Relaxed structures from a DFT study of Si on N's site at the I1 stacking fault on (0001) in InN (P63mc)

They can include metastable forms and reference structures, such as a clean host or a free molecule. Learned potentials proposed many of the starting structures, and made any amorphous part.

A guest at one site (In108N107Si, charge -1), relaxed in r2SCAN:
216
Lattice="10.6427 -6.1446 0 0 12.2892 0 -1.7738 1.0241 25.7689" pbc="T T T"
In 10.631 -6.125 -0.002
In 8.879 -3.091 -0.002
In 3.557 0.02 -0.002
In 5.309 3.054 -0.002
N 5.32 -3.071 2.146
Si 1.772 3.071 2.147
N 8.869 3.071 2.146
N 8.756 -3.091 2.165
N 3.618 -0.085 2.166
N 7.13 -0.02 2.169
N 5.434 3.054 2.165
N 7.059 6.124 2.169
N -0.039 6.248 2.165
N 3.588 6.252 2.165
N 1.773 9.258 2.169
N -0.073 12.201 2.166
In 5.382 -1.063 2.867
In 1.773 -0.975 2.854
In 8.911 -1.049 2.853
In 7.161 2.015 2.867
In 5.279 5.097 2.854
In 8.807 5.079 2.866
In 7.028 8.161 2.866
In -0.004 8.265 2.866
In 3.552 8.268 2.867
In 10.433 -4.217 2.955
In 3.757 1.931 2.956
In 1.776 5.362 2.954
N 1.774 -1.019 5.037
N 5.335 -1.034 5.044
N 8.874 -1.027 5.036
N 7.11 2.042 5.044
N 5.317 5.118 5.036
N 8.856 5.11 5.044
N -0.002 8.208 5.043
N 3.55 8.209 5.044
N 7.08 8.186 5.044
N -0.06 2.013 5.134
N 3.608 2.014 5.134
N 1.774 5.188 5.131
In 1.773 3.072 5.635
In 5.321 -3.072 5.743
In 7.101 -0.003 5.727
In 8.869 3.072 5.743
In 7.091 6.142 5.728
In 1.774 9.222 5.728
In 8.837 -3.063 5.758
In 3.555 -0.032 5.758
In 5.353 3.082 5.758
In -0.023 6.166 5.757
In 3.571 6.167 5.758
In -0.008 12.257 5.758
N 1.774 3.072 7.845
N 5.322 -3.073 7.913
N 8.855 -3.065 7.926
N 3.549 -0.016 7.926
N 7.095 0 7.901
N 5.336 3.079 7.926
N 8.869 3.072 7.913
N 7.096 6.145 7.902
N -0.012 6.152 7.925
N 3.561 6.153 7.925
N 1.774 9.216 7.902
N -0.001 12.273 7.926
In 5.329 -1.025 8.597
In 8.863 -1.021 8.603
In 7.1 2.043 8.597
In 0.008 2.053 8.553
In 3.54 2.053 8.552
In 1.774 5.111 8.553
In 5.328 5.124 8.602
In 8.863 5.119 8.597
In 0.003 8.198 8.597
In 3.546 8.199 8.597
In 7.091 8.188 8.598
In 1.774 11.258 8.602
N 0.002 2.049 10.734
N 3.545 2.049 10.733
N 1.774 5.118 10.734
N 5.326 -1.024 10.764
N 8.869 -1.024 10.769
N 7.098 2.044 10.764
N 5.323 5.121 10.768
N 8.866 5.119 10.764
N 0.002 8.195 10.765
N 3.547 8.196 10.764
N 7.094 8.19 10.765
N 1.774 11.263 10.768
In 5.322 -3.072 11.449
In 8.875 -3.077 11.438
In -0.001 0.006 11.436
In 3.549 0.006 11.434
In 1.774 3.072 11.428
In 5.317 3.068 11.434
In 8.869 3.071 11.449
In 0.007 6.142 11.438
In 3.542 6.142 11.437
In 7.098 -0.001 11.456
In 7.094 6.143 11.454
In 1.774 9.218 11.454
N 5.322 -3.072 13.621
N 8.871 -3.075 13.614
N -0.001 0.003 13.613
N 3.548 0.002 13.61
N 7.097 -0.001 13.627
N 1.774 3.072 13.606
N 5.319 3.071 13.61
N 8.869 3.071 13.621
N 0.003 6.143 13.614
N 3.544 6.143 13.613
N 7.095 6.143 13.624
N 1.774 9.217 13.624
In 8.869 -5.121 14.312
In 7.098 -2.052 14.312
In 3.548 -2.044 14.309
In 1.775 1.025 14.305
In 5.32 1.025 14.307
In 8.873 1.023 14.312
In 0.002 4.095 14.307
In 3.547 4.094 14.305
In 7.092 4.093 14.309
In 1.774 7.168 14.312
In 5.318 7.168 14.307
In -0.001 10.244 14.307
N 7.094 -2.051 16.477
N 3.547 -2.047 16.472
N 1.776 1.024 16.472
N 5.319 1.025 16.469
N 8.87 1.026 16.477
N 0 4.096 16.475
N 3.549 4.094 16.472
N 7.094 4.095 16.472
N 1.773 7.171 16.477
N 5.321 7.169 16.47
N 8.867 7.168 16.477
N -0.001 10.24 16.47
In 8.868 -3.073 17.166
In 3.55 -0.001 17.165
In 7.092 0.002 17.156
In 1.775 3.071 17.164
In 5.323 3.07 17.165
In 8.869 3.077 17.165
In 0 6.145 17.167
In 3.55 6.145 17.158
In 7.091 6.142 17.164
In 1.773 9.222 17.164
In 5.317 9.214 17.165
In 0.001 12.287 17.158
N 8.864 -3.075 19.332
N 3.555 -0.004 19.327
N 7.088 0.004 19.316
N 1.778 3.07 19.33
N 5.328 3.068 19.327
N 8.869 3.082 19.327
N 3.553 6.148 19.317
N 7.086 6.14 19.326
N -0.001 6.15 19.332
N 1.773 9.227 19.326
N 5.312 9.212 19.327
N 0 12.282 19.317
In 3.547 -2.048 20.036
In 7.082 -2.042 20.007
In 1.774 1.011 20.009
In 5.321 1.024 20.035
In 8.856 1.032 20.007
In 0 4.096 20.013
In 3.559 4.103 20.008
In 7.094 4.097 20.035
In 1.785 7.177 20.007
In 5.32 7.169 20.035
In 8.867 7.155 20.007
In -0.001 10.242 20.035
N 3.546 -2.048 22.198
N 7.069 -2.035 22.163
N 1.774 0.997 22.164
N 5.322 1.024 22.199
N 8.844 1.039 22.163
N -0.001 4.097 22.18
N 3.571 4.11 22.164
N 7.094 4.097 22.198
N 8.867 7.141 22.163
N 1.797 7.184 22.163
N 5.319 7.168 22.198
N -0.001 10.243 22.198
In 8.836 -3.091 22.807
In 1.805 3.054 22.808
In -0.001 6.182 22.806
In -0.001 0.004 22.902
In 3.549 0 22.9
In 7.098 -0.002 22.901
In 5.322 3.071 22.9
In 8.868 3.075 22.899
In 3.543 6.143 22.901
In 7.092 6.144 22.9
In 1.772 9.219 22.899
In 5.319 9.216 22.899
N 8.812 -3.104 24.942
N 1.828 3.041 24.944
N -0.001 6.209 24.942
N -0.001 0.02 25.071
N 3.555 0.001 25.062
N 7.111 -0.01 25.07
N 5.324 3.064 25.062
N 8.873 3.08 25.062
N 3.529 6.135 25.07
N 7.085 6.145 25.062
N 1.768 9.225 25.062
N 5.316 9.209 25.062
In -0.002 4.097 25.473
In 3.546 -2.048 25.754
In 5.335 1.016 25.766
In 7.094 4.096 25.754
In -1.753 7.168 25.766
In 1.751 7.168 25.766
In 5.306 7.161 25.766
In -0.001 10.258 25.766

A guest at one site (In108N107Si, charge -1), relaxed in r2SCAN:
216
Lattice="10.6427 -6.1446 0 0 12.2892 0 -1.7738 1.0241 25.7689" pbc="T T T"
In 8.802 -3.039 0.005
In 10.582 0.039 0.004
In 8.936 3.105 0.005
In 7.156 6.186 0.004
In 1.769 9.142 0.005
In 5.325 9.144 0.005
In 3.545 -0.24 0.094
In 1.564 3.19 0.092
In 5.53 3.193 0.093
N 8.854 -3.066 2.182
N 0.004 0.002 2.175
N 7.09 0.002 2.175
N 8.884 3.078 2.182
N 3.547 6.139 2.175
N -0.013 6.154 2.182
N 7.108 6.155 2.182
N 1.772 9.2 2.182
N 5.323 9.201 2.182
N 3.547 -0.069 2.272
N 1.714 3.106 2.27
N 5.381 3.107 2.272
In 3.548 2.048 2.774
In 7.095 -4.096 2.882
In 5.345 -1.047 2.896
In 8.864 -1.021 2.866
In -0.032 2.039 2.897
In 7.127 2.039 2.897
In 8.873 5.123 2.866
In 1.766 5.152 2.896
In 5.329 5.152 2.897
In 0 8.192 2.882
In 3.547 8.187 2.866
In 1.749 11.242 2.897
N 8.87 -1.025 5.041
N 3.547 2.048 4.984
N 8.868 5.12 5.04
N 3.547 8.193 5.04
N 7.095 -4.096 5.051
N 5.334 -1.033 5.064
N -0.014 2.041 5.064
N 7.109 2.041 5.065
N 1.773 5.135 5.064
N 5.322 5.136 5.065
N 0 8.192 5.051
N 1.76 11.256 5.065
In 8.865 -3.068 5.736
In 3.547 0.009 5.692
In 7.102 -0.004 5.741
In 1.782 3.068 5.693
In 5.313 3.068 5.692
In 8.873 3.077 5.736
In -0.006 6.146 5.736
In 7.101 6.146 5.736
In 3.547 6.152 5.741
In 1.776 9.21 5.736
In 5.319 9.211 5.736
In -0.007 12.286 5.741
N 8.867 -3.07 7.904
N -0.002 0 7.907
N 3.547 0.003 7.873
N 7.097 -0.001 7.907
N 1.776 3.071 7.874
N 5.318 3.071 7.872
N 8.871 3.075 7.903
N -0.003 6.145 7.904
N 3.547 6.146 7.907
N 7.098 6.145 7.904
N 1.775 9.214 7.904
N 5.32 9.214 7.903
In 7.095 -4.096 8.586
In 1.78 -1.021 8.571
In 5.315 -1.022 8.571
In 8.869 -1.024 8.589
In 3.547 2.048 8.566
In 0.005 2.052 8.574
In 7.09 2.053 8.571
In 1.773 5.114 8.574
In 5.322 5.114 8.571
In 8.87 5.121 8.589
In 0 8.192 8.586
In 3.548 8.191 8.589
N 1.776 -1.022 10.74
N 5.318 -1.023 10.74
N 0.002 2.05 10.744
N 3.547 2.048 10.738
N 7.093 2.05 10.74
N 1.773 5.118 10.744
N 5.321 5.118 10.74
N 7.095 -4.096 10.751
N 8.87 -1.025 10.753
N 8.869 5.121 10.753
N 0 8.192 10.751
N 3.548 8.192 10.753
In 5.321 -3.069 11.435
In 8.87 -3.073 11.438
In 0.003 0.001 11.434
In 3.547 0.001 11.433
In 7.093 0.001 11.428
In 1.775 3.071 11.436
In 5.32 3.072 11.433
In 8.866 3.071 11.435
In 0.001 6.144 11.438
In 3.548 6.142 11.434
In 7.092 6.143 11.433
In 1.773 9.22 11.433
N 5.321 -3.071 13.605
N 8.868 -3.071 13.61
N 3.547 -0.001 13.606
N 7.095 0 13.598
N 1.774 3.072 13.61
N 5.322 3.073 13.606
N 8.867 3.072 13.605
N -0.001 6.145 13.61
N 3.549 6.145 13.606
N 7.092 6.143 13.602
N 1.773 9.22 13.602
N 0 12.287 13.606
In 7.092 -2.045 14.303
In 1.773 1.022 14.304
In 5.324 1.023 14.295
In 8.864 1.025 14.303
In -0.001 4.097 14.305
In 3.549 4.098 14.304
In 7.097 4.098 14.303
In 1.774 7.173 14.295
In 5.324 7.172 14.303
In 8.865 7.166 14.295
In -0.001 10.237 14.303
In 3.547 10.238 14.303
N 7.087 -2.043 16.464
N 1.773 1.018 16.47
N 5.327 1.02 16.454
N 8.86 1.028 16.464
N -0.005 4.099 16.47
N 3.552 4.099 16.47
N 7.102 4.101 16.465
N 1.774 7.177 16.454
N 5.329 7.174 16.464
N 8.862 7.164 16.455
N -0.001 10.232 16.465
N 3.547 10.232 16.465
In 8.856 -3.079 17.145
In 3.559 -0.007 17.146
In 5.333 3.066 17.145
In -0.001 6.159 17.145
In 3.548 6.159 17.145
In -0.012 12.281 17.145
In 5.321 -3.072 17.173
In 7.094 0 17.173
In 1.774 3.072 17.151
In 8.868 3.072 17.173
In 7.095 6.145 17.172
In 1.773 9.217 17.172
N 5.321 -3.072 19.336
N 8.843 -3.085 19.3
N 3.571 -0.015 19.301
N 7.093 0.001 19.336
N 1.773 3.072 19.318
N 5.346 3.059 19.301
N 8.868 3.072 19.336
N 7.096 6.145 19.336
N -0.002 6.173 19.3
N 3.548 6.173 19.301
N 1.773 9.216 19.336
N -0.024 12.274 19.301
In 1.773 0.987 19.945
In -0.033 4.115 19.944
In 3.579 4.115 19.944
In 8.872 -5.118 20.039
In 7.093 -2.047 20.037
In 5.317 1.026 20.04
In 8.866 1.025 20.037
In 7.096 4.098 20.037
In 1.773 7.165 20.039
In 5.323 7.17 20.037
In 0 10.239 20.037
In 3.547 10.239 20.037
N 1.773 0.961 22.08
N -0.057 4.129 22.079
N 3.603 4.129 22.079
N 8.886 -5.111 22.208
N 7.09 -2.04 22.2
N 5.303 1.034 22.209
N 8.86 1.024 22.2
N 7.099 4.104 22.2
N 1.773 7.149 22.209
N 5.33 7.169 22.2
N 0.004 10.233 22.2
N 3.542 10.234 22.2
In 1.773 3.073 22.611
In 5.321 -3.072 22.892
In 8.88 -3.053 22.904
In 0.022 0.001 22.904
In 3.525 0.001 22.905
In 7.081 0.008 22.903
In 5.309 3.092 22.905
In 8.868 3.072 22.892
In -0.011 6.125 22.904
In 3.558 6.125 22.905
In 7.109 6.153 22.904
In 1.773 9.201 22.904
N 5.32 -3.071 25.053
N 8.756 -3.054 25.072
N 3.585 -0.104 25.073
N 7.059 0.021 25.075
Si 1.775 3.073 25.053
N 5.434 3.091 25.073
N 8.87 3.071 25.053
N -0.071 6.229 25.072
N 3.62 6.233 25.072
N 7.131 6.165 25.075
N 1.774 9.175 25.075
N -0.041 12.182 25.072
In -1.733 1.048 25.761
In 5.279 1.049 25.761
In 1.774 7.12 25.761
